Relaxed structures: InAs0.375P0.625/Si0.125Ge0.75Sn0.125 on In0.375Ga0.625As(110)

Each layer is strained to the substrate's lattice, and an alloy is one quasirandom cell.

Bulk InAs0.375P0.625, strained in its (110) plane (InAs0.375P0.625), relaxed in r2SCAN+rVV10:
{"group": "Pm", "cell": {"a": 8.59, "b": 8.222, "c": 11.628, "beta": 90.0}, "sites": [["As", "1a", 0.3727, 0, 0.6249], ["As", "1a", 0.3737, 0, 0.1294], ["As", "1a", 0.877, 0, 0.6247], ["As", "1b", 0.3731, 0.5, 0.6256], ["As", "2c", 0.6266, 0.252, 0.8799], ["In", "1a", 0.1195, 0, 0.252], ["In", "1a", 0.1246, 0, 0.7542], ["In", "1a", 0.625, 0, 0.7479], ["In", "1a", 0.6309, 0, 0.2501], ["In", "1b", 0.1191, 0.5, 0.75], ["In", "1b", 0.1248, 0.5, 0.2479], ["In", "1b", 0.6252, 0.5, 0.2461], ["In", "1b", 0.6309, 0.5, 0.7437], ["In", "2c", 0.3695, 0.2556, 0.9993], ["In", "2c", 0.3746, 0.2505, 0.4906], ["In", "2c", 0.8756, 0.2555, 0.4945], ["In", "2c", 0.8803, 0.2504, 0.0033], ["P", "1a", 0.8766, 0, 0.1287], ["P", "1b", 0.3735, 0.5, 0.1295], ["P", "1b", 0.8764, 0.5, 0.1293], ["P", "1b", 0.8771, 0.5, 0.6245], ["P", "2c", 0.1231, 0.252, 0.8787], ["P", "2c", 0.1234, 0.2519, 0.375], ["P", "2c", 0.6267, 0.2519, 0.3746]]}

Bulk Si0.125Ge0.75Sn0.125, strained in its (110) plane (24 Ge, 4 Si and 4 Sn atoms), relaxed in r2SCAN+rVV10:
32
Lattice="8.2222 0 0 0 11.628 0 0 0 8.0657" pbc="T T T"
Ge 6.229 4.469 0.899
Ge 4.096 5.754 0.915
Ge 4.093 11.506 0.91
Sn 0.021 0.029 1.007
Ge 1.988 4.392 0.987
Si 0.01 5.878 1.003
Ge 2.097 10.08 0.965
Ge 6.127 10.102 0.983
Sn 4.02 1.393 3.018
Sn 6.26 2.978 3.032
Si 0.006 7.259 3.001
Sn 4.109 7.251 3.046
Ge 1.954 8.734 3.033
Ge 6.273 8.728 3.038
Si 0.103 1.481 3.128
Ge 1.964 3.005 3.072
Ge 0.036 5.855 5.046
Ge 0.025 0.029 5.054
Si 2.03 4.389 5.069
Ge 6.178 4.466 5.143
Ge 4.06 5.726 5.137
Ge 2.018 10.151 5.081
Ge 6.216 10.174 5.062
Ge 4.102 11.515 5.131
Ge 0.001 1.551 6.972
Ge 2.04 2.936 7.019
Ge 6.176 2.927 7.041
Ge 4.089 7.255 7.037
Ge 2.044 8.66 7.045
Ge 6.179 8.659 7.041
Ge 4.105 1.453 7.054
Ge 0.02 7.263 7.081

A superlattice of the two layers (12 As, 48 Ge, 32 In, 20 P, 8 Si and 8 Sn atoms), relaxed in r2SCAN:
128
Lattice="8.2222 0 0 0 11.628 0 0 0 33.3108" pbc="T T T"
P 6.158 4.23 1.016
As 2.068 4.25 0.984
In 8.172 5.789 1.03
P 2.059 10.018 0.988
P 6.16 10.003 0.97
In 4.113 11.539 0.98
In 8.218 11.514 0.982
In 4.166 5.821 1.068
In 6.166 2.814 3.133
In 2.055 8.567 3.114
As 4.132 1.225 3.232
As 8.203 1.228 3.217
In 2.058 2.76 3.155
P 4.128 7.126 3.246
P 8.205 7.117 3.211
In 6.168 8.623 3.165
As 2.055 4.202 5.331
As 6.168 4.201 5.345
As 2.053 9.966 5.338
P 6.17 9.967 5.349
In 4.114 5.767 5.39
In 8.22 5.773 5.378
In 4.156 11.477 5.438
In 8.178 11.483 5.425
P 4.127 1.26 7.543
P 8.208 1.263 7.528
In 2.056 2.712 7.483
In 6.168 2.757 7.528
P 4.125 7.114 7.533
P 8.209 7.107 7.54
In 2.054 8.544 7.528
In 6.17 8.588 7.49
As 2.056 4.202 9.629
P 6.168 4.214 9.605
P 2.053 9.976 9.615
P 6.17 9.97 9.626
In 4.114 11.434 9.627
In 8.221 11.438 9.606
In 4.154 5.721 9.652
In 8.181 5.725 9.679
In 6.167 2.813 11.699
In 2.051 8.571 11.726
As 4.131 1.227 11.82
As 8.204 1.229 11.79
In 2.056 2.764 11.795
P 4.126 7.133 11.772
P 8.208 7.112 11.832
In 6.171 8.618 11.788
As 6.151 4.191 13.897
In 4.116 5.77 13.918
As 2.063 9.955 13.943
As 2.073 4.197 13.963
In 8.219 5.736 14.001
P 6.161 9.939 13.973
In 4.16 11.482 14.048
In 8.175 11.456 13.994
P 8.215 1.363 16.027
In 6.164 2.847 16.139
P 4.117 7.089 16.107
P 4.118 1.281 16.186
In 2.058 2.828 16.194
P 0.001 7.105 16.207
In 2.066 8.575 16.155
In 6.163 8.621 16.158
Ge 6.248 4.594 18.087
Ge 4.098 5.825 18.089
Ge 4.091 11.586 18.138
Sn 0.028 0.117 18.214
Ge 1.964 4.51 18.221
Si 0.005 5.987 18.189
Ge 2.097 10.178 18.187
Ge 6.13 10.226 18.22
Sn 4.013 1.572 20.182
Sn 6.261 3.14 20.234
Si 0.007 7.415 20.172
Sn 4.107 7.409 20.187
Si 0.108 1.655 20.292
Ge 1.961 3.18 20.308
Ge 1.949 8.886 20.261
Ge 6.276 8.875 20.261
Ge 0.022 0.18 22.219
Ge 0.035 6.002 22.221
Ge 4.101 0.043 22.291
Si 2.03 4.547 22.293
Ge 4.063 5.882 22.299
Ge 2.017 10.306 22.294
Ge 6.213 10.324 22.27
Ge 6.179 4.613 22.356
Ge 4.104 1.603 24.226
Ge 0.001 1.695 24.151
Ge 2.038 3.086 24.228
Ge 4.09 7.413 24.211
Ge 6.178 8.818 24.248
Ge 6.178 3.073 24.257
Ge 0.016 7.419 24.253
Ge 2.042 8.818 24.257
Ge 4.092 0.03 26.151
Ge 1.984 4.551 26.247
Ge 6.229 4.615 26.187
Ge 4.096 5.905 26.159
Si 0.007 6.031 26.237
Ge 2.098 10.228 26.25
Sn 0.02 0.18 26.265
Ge 6.123 10.251 26.259
Si 0.005 7.407 28.227
Sn 4.015 1.554 28.25
Sn 6.254 3.14 28.344
Ge 1.963 3.17 28.33
Sn 4.109 7.378 28.312
Ge 1.957 8.872 28.315
Ge 6.269 8.867 28.309
Si 0.102 1.651 28.378
Ge 0.023 0.2 30.298
Si 2.016 4.547 30.332
Ge 0.039 6.025 30.263
Ge 2.013 10.324 30.348
Ge 6.219 10.358 30.305
Ge 4.102 0.047 30.357
Ge 4.057 5.88 30.437
Ge 6.194 4.632 30.473
Ge 2.035 2.984 32.198
Ge 6.184 8.803 32.244
Ge -0.001 1.586 32.312
Ge 4.108 1.593 32.276
Ge 6.182 2.999 32.316
Ge 0.005 7.412 32.282
Ge 4.103 7.435 32.325
Ge 2.037 8.8 32.294
